Relaxed surfaces of LuRh2Cd2 (I4/mmm)

Miller indices refer to the conventional cell with roughly a = 3.3 Å, c = 16.7 Å. A slab's termination, or an adsorbate's site, needn't be the most stable one. Unless it was free, the lattice is the bulk crystal's, which may come from another functional.

A (001) slab (4 Cd, 2 Lu and 4 Rh atoms), relaxed in r2SCAN:
10
Lattice="3.2993 0 0 0 3.2993 0 0 0 29.916" pbc="T T F"
Cd 0 0 7.643
Rh 1.65 1.65 9.168
Lu 0 0 10.821
Rh 1.65 1.65 12.452
Cd 0 0 14.019
Cd 1.65 1.65 15.897
Rh 0 0 17.464
Lu 1.65 1.65 19.095
Rh 0 0 20.748
Cd 1.65 1.65 22.273
